Relaxed structures: Fm-3m NaCl(100) on P-3m1 CaZn2As2(10-11)

8 cells of NaCl(100) on 4 of CaZn2As2(10-11), with [01-1] along [2-1-1-3]; the film is strained by +3.3% and +1.6% in the plane and −0.8% along its normal. The learned potential PET-MAD placed the film on the substrate, for up to three pairs of terminations. DFT then relaxed up to 6 Å on each side of the interface, with the rest of the substrate held and the rest of the film rigid, and the same atoms of each slab alone.

The interface (56 As, 28 Ca, 56 Cl, 56 Na and 56 Zn atoms), relaxed in r2SCAN+rVV10:
252
Lattice="2.0668 7.8292 0 -14.4675 7.8292 0 0 0 53.76" pbc="T T F"
Zn -4.137 2.436 7.286
Zn -0.004 2.436 7.286
Zn -10.338 10.265 7.286
Zn -6.204 10.265 7.286
As -6.205 3.704 7.404
As -2.072 3.704 7.404
As -12.405 11.534 7.404
As -8.272 11.534 7.404
Ca -8.276 5.819 7.727
Ca -4.142 5.819 7.727
Ca -0.009 5.819 7.727
Ca -10.343 13.649 7.727
As -0.009 0.099 7.851
As -10.343 7.928 7.851
As -6.209 7.928 7.851
As -2.076 7.928 7.851
Zn -2.074 1.232 8.755
Zn -12.408 9.061 8.755
Zn -8.274 9.061 8.755
Zn -4.14 9.061 8.755
Zn -6.2 4.061 9.906
Zn -2.066 4.061 9.906
Zn -12.4 11.891 9.906
Zn -8.267 11.891 9.906
As -8.27 5.314 10.635
As -4.136 5.314 10.635
As -0.003 5.314 10.635
As -10.336 13.143 10.635
Ca -10.338 7.471 10.875
Ca -6.204 7.471 10.875
Ca -2.071 7.472 10.875
Ca -12.405 15.301 10.875
As -2.07 1.788 11.158
As -12.404 9.617 11.158
As -8.27 9.617 11.158
As -4.136 9.617 11.158
Zn -4.134 3.026 11.822
Zn 0 3.026 11.822
Zn -10.334 10.855 11.822
Zn -6.2 10.855 11.822
Zn -8.267 5.731 13.114
Zn -4.134 5.731 13.114
Zn 0 5.731 13.114
Zn -10.334 13.56 13.114
As -10.334 6.963 13.823
As -6.2 6.963 13.823
As -2.067 6.963 13.823
As -12.401 14.792 13.823
Ca -2.067 1.282 14.06
Ca -12.401 9.111 14.06
Ca -8.267 9.111 14.06
Ca -4.134 9.111 14.06
As -4.134 3.43 14.297
As 0 3.43 14.297
As -10.334 11.259 14.297
As -6.2 11.259 14.297
Zn -6.2 4.662 15.005
Zn -2.067 4.662 15.005
Zn -12.401 12.492 15.005
Zn -8.267 12.492 15.005
Zn -10.334 7.367 16.298
Zn -6.2 7.367 16.298
Zn -2.067 7.367 16.298
Zn -12.401 15.197 16.298
As -12.401 8.6 17.006
As -8.267 8.6 17.006
As -4.134 8.6 17.006
As 0 8.6 17.006
Ca -4.134 2.919 17.244
Ca 0 2.919 17.244
Ca -10.334 10.748 17.244
Ca -6.2 10.748 17.244
As -6.2 5.067 17.481
As -2.067 5.067 17.481
As -12.401 12.896 17.481
As -8.267 12.896 17.481
Zn -8.267 6.299 18.189
Zn -4.134 6.299 18.189
Zn 0 6.299 18.189
Zn -10.334 14.129 18.189
Zn -2.067 1.175 19.482
Zn -12.401 9.004 19.482
Zn -8.267 9.004 19.482
Zn -4.134 9.004 19.482
As -4.134 2.407 20.19
As 0 2.407 20.19
As -10.334 10.237 20.19
As -6.2 10.236 20.19
Ca -6.2 4.556 20.427
Ca -2.067 4.556 20.427
Ca -12.401 12.385 20.427
Ca -8.267 12.385 20.427
As -8.267 6.704 20.665
As -4.134 6.704 20.665
As 0 6.704 20.665
As -10.334 14.533 20.665
Zn 0 0.107 21.373
Zn -10.334 7.936 21.373
Zn -6.2 7.936 21.373
Zn -2.067 7.936 21.373
Zn -4.134 2.812 22.666
Zn 0 2.812 22.666
Zn -10.334 10.641 22.666
Zn -6.2 10.641 22.666
As -12.408 11.883 23.339
As -8.264 11.908 23.334
As -2.083 4.032 23.353
As -6.208 4.055 23.354
Ca -8.255 6.223 23.612
Ca -4.141 6.195 23.624
Ca -0.016 6.184 23.615
Ca -10.326 14.043 23.602
As 0.014 0.502 23.842
As -2.061 8.319 23.846
As -10.303 8.361 23.849
As -6.175 8.347 23.851
Zn -2.062 1.712 24.534
Zn -12.382 9.578 24.538
Zn -8.219 9.616 24.521
Zn -4.102 9.581 24.541
Zn -12.43 12.465 25.743
Zn -6.205 4.625 25.773
Zn -2.113 4.581 25.759
Zn -8.235 12.516 25.751
As -8.274 5.835 26.636
As -10.352 13.625 26.611
As -4.175 5.713 26.682
As -0.068 5.651 26.675
Ca 2.022 7.782 26.807
Ca -10.285 7.955 26.846
Ca -2.105 7.803 26.872
Ca -6.195 7.925 26.874
As -2.053 2.051 26.989
As -12.353 9.954 27.001
As -4.093 10.002 26.994
As -8.19 10.089 26.979
Zn -10.295 11.262 27.049
Zn 0.018 3.284 27.222
Zn -6.101 11.347 27.343
Zn -4.062 3.37 27.384
Cl -2.326 7.407 29.741
Na -0.967 5.025 29.808
Na -4.899 5.711 29.798
Cl 1.542 6.589 29.822
Cl -6.334 7.992 29.76
Cl -10.159 8.711 29.82
Na -8.784 6.358 29.888
Na -11.75 11.772 29.863
Na -2.005 1.131 29.975
Cl -3.58 3.414 30.001
Na -12.51 7.513 30.014
Na -3.923 9.63 29.964
Na -7.913 10.404 29.974
Cl -5.431 11.854 29.979
Cl 0.318 2.614 30.058
Cl -9.192 12.843 30.075
Cl -1.049 4.869 32.647
Cl -4.921 5.748 32.629
Na 0.373 2.369 32.734
Na -3.501 3.341 32.73
Na -7.398 4.204 32.715
Na 1.42 6.284 32.666
Cl -8.779 6.635 32.684
Na -2.458 7.241 32.674
Cl -12.669 7.701 32.714
Na -6.363 8.111 32.679
Cl -0.025 8.731 32.7
Na -10.231 9.088 32.665
Cl -3.902 9.61 32.69
Cl -7.785 10.5 32.704
Cl -11.648 11.604 32.66
Na -9.178 13.007 32.739
Cl 0.369 2.302 35.452
Cl -3.507 3.28 35.452
Cl -7.382 4.259 35.452
Na -1.052 4.748 35.452
Na -4.927 5.727 35.452
Cl 1.402 6.216 35.452
Na -8.803 6.706 35.452
Cl -2.473 7.195 35.452
Na -12.678 7.684 35.452
Cl -6.348 8.174 35.452
Na -0.019 8.663 35.452
Cl -10.224 9.152 35.452
Na -3.894 9.642 35.452
Na -7.769 10.62 35.452
Na -11.644 11.599 35.452
Cl -9.19 13.067 35.452
Na 0.369 2.302 38.206
Na -3.507 3.28 38.206
Na -7.382 4.259 38.206
Cl -1.052 4.748 38.206
Cl -4.927 5.727 38.206
Na 1.402 6.216 38.206
Cl -8.803 6.706 38.206
Na -2.473 7.195 38.206
Cl -12.678 7.684 38.206
Na -6.348 8.174 38.206
Cl -0.019 8.663 38.206
Na -10.224 9.152 38.206
Cl -3.894 9.642 38.206
Cl -7.769 10.62 38.206
Cl -11.644 11.599 38.206
Na -9.19 13.067 38.206
Cl 0.369 2.302 40.96
Cl -3.507 3.28 40.96
Cl -7.382 4.259 40.96
Na -1.052 4.748 40.96
Na -4.927 5.727 40.96
Cl 1.402 6.216 40.96
Na -8.803 6.706 40.96
Cl -2.473 7.195 40.96
Na -12.678 7.684 40.96
Cl -6.348 8.174 40.96
Na -0.019 8.663 40.96
Cl -10.224 9.152 40.96
Na -3.894 9.642 40.96
Na -7.769 10.62 40.96
Na -11.644 11.599 40.96
Cl -9.19 13.067 40.96
Na 0.38 2.309 43.734
Na -3.495 3.287 43.734
Na -7.37 4.266 43.734
Cl -1.053 4.748 43.703
Cl -4.928 5.726 43.703
Na 1.413 6.223 43.734
Cl -8.803 6.705 43.703
Na -2.462 7.202 43.734
Cl -12.679 7.684 43.703
Na -6.337 8.18 43.734
Cl -0.02 8.662 43.703
Na -10.212 9.159 43.734
Cl -3.895 9.641 43.703
Cl -7.77 10.62 43.703
Cl -11.645 11.598 43.703
Na -9.179 13.074 43.734
Na -1.05 4.749 46.418
Na -4.925 5.728 46.418
Na -8.8 6.707 46.418
Na -12.676 7.685 46.418
Na -0.017 8.664 46.418
Na -3.892 9.643 46.418
Na -7.767 10.621 46.418
Na -11.642 11.6 46.418
Cl 0.37 2.301 46.52
Cl -3.505 3.279 46.52
Cl -7.38 4.258 46.52
Cl 1.403 6.215 46.52
Cl -2.472 7.194 46.52
Cl -6.347 8.173 46.52
Cl -10.222 9.151 46.52
Cl -9.189 13.066 46.52

The strained slab of Fm-3m NaCl(100) alone (56 Cl and 56 Na atoms), relaxed in r2SCAN+rVV10:
112
Lattice="2.0668 7.8292 0 -14.4675 7.8292 0 0 0 30.24" pbc="T T F"
Cl 0.366 2.301 6.806
Cl -3.512 3.275 6.81
Cl -7.386 4.253 6.81
Cl 1.397 6.215 6.811
Cl -2.48 7.191 6.811
Cl -6.355 8.169 6.811
Cl -10.23 9.146 6.811
Cl -9.196 13.059 6.813
Na -1.06 4.743 6.911
Na -4.932 5.722 6.914
Na -8.809 6.699 6.911
Na -12.677 7.682 6.914
Na -0.02 8.659 6.911
Na -3.899 9.636 6.91
Na -7.773 10.615 6.912
Na -11.654 11.594 6.911
Na 0.363 2.294 9.591
Na -3.513 3.273 9.587
Na -7.389 4.252 9.587
Cl -1.06 4.742 9.623
Cl -4.935 5.721 9.623
Na 1.395 6.21 9.585
Cl -8.81 6.702 9.623
Na -2.481 7.19 9.587
Cl -12.684 7.682 9.624
Na -6.353 8.169 9.587
Cl -0.025 8.658 9.623
Na -10.23 9.149 9.588
Cl -3.9 9.636 9.623
Cl -7.774 10.616 9.624
Cl -11.652 11.596 9.624
Na -9.196 13.064 9.586
Cl 0.364 2.296 12.367
Cl -3.511 3.275 12.367
Cl -7.387 4.254 12.367
Na -1.057 4.743 12.367
Na -4.932 5.721 12.367
Cl 1.397 6.211 12.367
Na -8.807 6.7 12.367
Cl -2.478 7.19 12.367
Na -12.683 7.679 12.367
Cl -6.353 8.168 12.367
Na -0.024 8.658 12.367
Cl -10.228 9.147 12.367
Na -3.899 9.636 12.367
Na -7.774 10.615 12.367
Na -11.649 11.593 12.367
Cl -9.195 13.061 12.367
Na 0.364 2.296 15.12
Na -3.511 3.275 15.12
Na -7.387 4.254 15.12
Cl -1.057 4.743 15.12
Cl -4.932 5.721 15.12
Na 1.397 6.211 15.12
Cl -8.807 6.7 15.12
Na -2.478 7.19 15.12
Cl -12.683 7.679 15.12
Na -6.353 8.168 15.12
Cl -0.024 8.658 15.12
Na -10.228 9.147 15.12
Cl -3.899 9.636 15.12
Cl -7.774 10.615 15.12
Cl -11.649 11.593 15.12
Na -9.195 13.061 15.12
Cl 0.364 2.296 17.874
Cl -3.511 3.275 17.874
Cl -7.387 4.254 17.874
Na -1.057 4.743 17.874
Na -4.932 5.721 17.874
Cl 1.397 6.211 17.874
Na -8.807 6.7 17.874
Cl -2.478 7.19 17.874
Na -12.683 7.679 17.874
Cl -6.353 8.168 17.874
Na -0.024 8.658 17.874
Cl -10.228 9.147 17.874
Na -3.899 9.636 17.874
Na -7.774 10.615 17.874
Na -11.649 11.593 17.874
Cl -9.195 13.061 17.874
Na 0.375 2.303 20.649
Na -3.5 3.282 20.649
Na -7.375 4.261 20.649
Cl -1.058 4.742 20.617
Cl -4.933 5.721 20.617
Na 1.409 6.218 20.649
Cl -8.808 6.7 20.617
Na -2.466 7.197 20.649
Cl -12.684 7.678 20.617
Na -6.342 8.175 20.649
Cl -0.024 8.657 20.617
Na -10.217 9.154 20.649
Cl -3.9 9.636 20.617
Cl -7.775 10.614 20.617
Cl -11.65 11.593 20.617
Na -9.184 13.068 20.649
Na -1.055 4.744 23.333
Na -4.93 5.723 23.333
Na -8.805 6.701 23.333
Na -12.68 7.68 23.333
Na -0.021 8.659 23.333
Na -3.897 9.637 23.333
Na -7.772 10.616 23.333
Na -11.647 11.595 23.333
Cl 0.365 2.295 23.434
Cl -3.51 3.274 23.434
Cl -7.385 4.253 23.434
Cl 1.399 6.21 23.434
Cl -2.477 7.189 23.434
Cl -6.352 8.167 23.434
Cl -10.227 9.146 23.434
Cl -9.194 13.06 23.434
